Relaxed surfaces of Sr2ScFeO5 (P21/c)

Miller indices refer to the conventional cell with roughly a = 7.5 Å, b = 5.8 Å, c = 13.9 Å, beta = 120.4°. A slab's termination, or an adsorbate's site, needn't be the most stable one. Unless it was free, the lattice is the bulk crystal's, which may come from another functional.

A (001) slab with H added as an adsorbate (4 Fe, 1 H, 20 O, 4 Sc and 8 Sr atoms, net moment 1 μB), relaxed in r2SCAN+U with the first 11 atoms held:
37
Lattice="5.73 0 0 0 7.4413 0 0 0 26.8051" pbc="T T F"
O 5.239 5.175 6.825
O 1.678 7.286 7.1
Sr 4.142 7.126 7.457
O 1.681 3.241 7.646
Sc 1.221 5.312 7.686
Sr 4.166 3.398 7.905
Fe 1.384 1.41 8.065
O 5.406 1.372 8.88
O 3.112 5.456 8.861
O 2.634 1.287 9.495
O 0.414 5.433 9.563
Fe 4.386 5.365 10.236
Sr 1.517 3.335 10.521
O 4.208 3.565 10.698
Sc 4.318 1.457 10.763
Sr 1.57 7.107 10.995
O 4.135 6.752 11.442
O 0.264 1.59 11.845
O 3.133 1.721 12.418
O 1.287 3.965 12.876
Sr 4.393 3.602 13.388
Sc 1.444 1.855 13.507
O 1.368 7.182 13.572
Sr 4.321 0.037 13.816
Fe 1.476 5.395 13.999
O 5.601 1.981 14.857
O 3.102 5.296 14.925
O 2.619 1.897 15.315
O 0.133 5.309 15.308
Sr 1.264 7.407 16.236
Fe 4.214 1.866 16.415
Sr 1.216 3.551 16.56
Sc 4.185 5.423 16.618
O 4.635 7.38 16.819
O 4.651 3.615 17.316
O 2.25 5.585 17.644
H 2.359 5.632 18.597

A (001) slab with H added as an adsorbate (4 Fe, 1 H, 20 O, 4 Sc and 8 Sr atoms, net moment 1 μB), relaxed in r2SCAN+U with the first 11 atoms held:
37
Lattice="5.73 0 0 0 7.4413 0 0 0 26.8051" pbc="T T F"
O 5.239 5.175 6.825
O 1.678 7.286 7.1
Sr 4.142 7.126 7.457
O 1.681 3.241 7.646
Sc 1.221 5.312 7.686
Sr 4.166 3.398 7.905
Fe 1.384 1.41 8.065
O 5.406 1.372 8.88
O 3.112 5.456 8.861
O 2.634 1.287 9.495
O 0.414 5.433 9.563
Fe 4.386 5.369 10.222
Sr 1.518 3.33 10.539
O 4.213 3.566 10.684
Sc 4.315 1.456 10.758
Sr 1.564 7.111 11.02
O 4.142 6.769 11.41
O 0.243 1.598 11.884
O 3.122 1.714 12.427
O 1.315 3.978 12.882
Sr 4.447 3.63 13.301
Sc 1.448 1.845 13.562
O 1.291 7.175 13.609
Sr 4.406 0.049 13.748
Fe 1.52 5.386 14.04
O 3.269 5.373 14.738
O 5.588 2.089 14.867
O 2.581 1.836 15.401
O 0.233 5.22 15.4
Fe 4.227 1.703 16.334
Sr 1.353 7.248 16.404
Sc 4.133 5.459 16.575
Sr 1.281 3.506 16.656
O 4.69 7.364 16.818
O 4.68 3.496 17.459
O 2.436 5.402 17.483
H 4.215 3.511 18.299

A (001) slab with H added as an adsorbate (4 Fe, 1 H, 20 O, 4 Sc and 8 Sr atoms, net moment 1 μB), relaxed in r2SCAN+U with the first 11 atoms held:
37
Lattice="5.73 0 0 0 7.4413 0 0 0 26.8051" pbc="T T F"
O 5.239 5.175 6.825
O 1.678 7.286 7.1
Sr 4.142 7.126 7.457
O 1.681 3.241 7.646
Sc 1.221 5.312 7.686
Sr 4.166 3.398 7.905
Fe 1.384 1.41 8.065
O 5.406 1.372 8.88
O 3.112 5.456 8.861
O 2.634 1.287 9.495
O 0.414 5.433 9.563
Fe 4.388 5.363 10.222
Sr 1.521 3.328 10.57
O 4.208 3.569 10.709
Sc 4.317 1.453 10.756
Sr 1.568 7.109 11.002
O 4.147 6.778 11.388
O 0.249 1.585 11.878
O 3.121 1.715 12.425
O 1.25 3.948 12.958
Sr 4.443 3.556 13.348
O 1.434 7.152 13.549
Sc 1.444 1.823 13.564
Sr 4.353 7.407 13.723
Fe 1.526 5.387 14.082
O 3.264 5.287 14.801
O 5.556 1.837 14.854
O 2.547 1.903 15.423
O 0.206 5.42 15.432
Fe 4.196 2.081 16.336
Sr 1.291 7.421 16.368
Sc 4.122 5.387 16.67
Sr 1.301 3.689 16.796
O 4.689 0.032 17.177
O 4.685 3.598 17.353
O 2.407 5.664 17.503
H 4.26 0.113 18.035

A (001) slab with H added as an adsorbate (4 Fe, 1 H, 20 O, 4 Sc and 8 Sr atoms, net moment 1 μB), relaxed in r2SCAN+U with the first 11 atoms held:
37
Lattice="5.73 0 0 0 7.4413 0 0 0 26.8051" pbc="T T F"
O 5.239 5.175 6.825
O 1.678 7.286 7.1
Sr 4.142 7.126 7.457
O 1.681 3.241 7.646
Sc 1.221 5.312 7.686
Sr 4.166 3.398 7.905
Fe 1.384 1.41 8.065
O 5.406 1.372 8.88
O 3.112 5.456 8.861
O 2.634 1.287 9.495
O 0.414 5.433 9.563
Fe 4.386 5.364 10.229
Sr 1.496 3.329 10.525
O 4.222 3.566 10.701
Sc 4.318 1.464 10.771
Sr 1.581 7.089 10.994
O 4.11 6.728 11.455
O 0.281 1.527 11.813
O 3.167 1.753 12.442
O 1.193 3.855 12.89
Sr 4.354 3.688 13.385
Sc 1.443 1.86 13.468
O 1.46 7.293 13.663
Fe 1.404 5.439 13.79
Sr 4.274 7.424 13.8
O 5.564 2.012 14.893
O 2.993 5.291 15.046
O 0.015 5.442 15.314
O 2.646 1.942 15.368
Sr 1.304 7.375 16.186
Fe 4.281 1.918 16.309
Sr 1.295 3.728 16.402
Sc 4.171 5.471 16.574
O 4.525 0.098 16.787
O 4.6 3.538 17.198
O 2.266 5.622 17.735
H 2.339 5.685 18.689

A (001) slab (4 Fe, 20 O, 4 Sc and 8 Sr atoms), relaxed in r2SCAN+U with the first 11 atoms held:
36
Lattice="5.73 0 0 0 7.4413 0 0 0 26.8051" pbc="T T F"
O 5.239 5.175 6.825
O 1.678 7.286 7.1
Sr 4.142 7.126 7.457
O 1.681 3.241 7.646
Sc 1.221 5.312 7.686
Sr 4.166 3.398 7.905
Fe 1.384 1.41 8.065
O 5.406 1.372 8.88
O 3.112 5.456 8.861
O 2.634 1.287 9.495
O 0.414 5.433 9.563
Fe 4.387 5.369 10.216
Sr 1.518 3.336 10.539
O 4.207 3.566 10.684
Sc 4.315 1.454 10.761
Sr 1.564 7.107 11.03
O 4.149 6.769 11.405
O 0.26 1.602 11.865
O 3.125 1.718 12.438
O 1.285 3.993 12.899
Sr 4.429 3.656 13.27
Sc 1.449 1.867 13.543
O 1.341 7.196 13.618
Sr 4.383 7.426 13.763
Fe 1.523 5.394 14.087
O 3.28 5.331 14.74
O 5.496 2.032 14.804
O 2.537 1.946 15.427
O 0.25 5.304 15.444
Fe 4.248 1.909 16.237
Sr 1.302 7.363 16.401
Sc 4.088 5.45 16.616
O 4.547 0.079 16.657
Sr 1.278 3.634 16.848
O 4.543 3.475 17.202
O 2.376 5.585 17.48
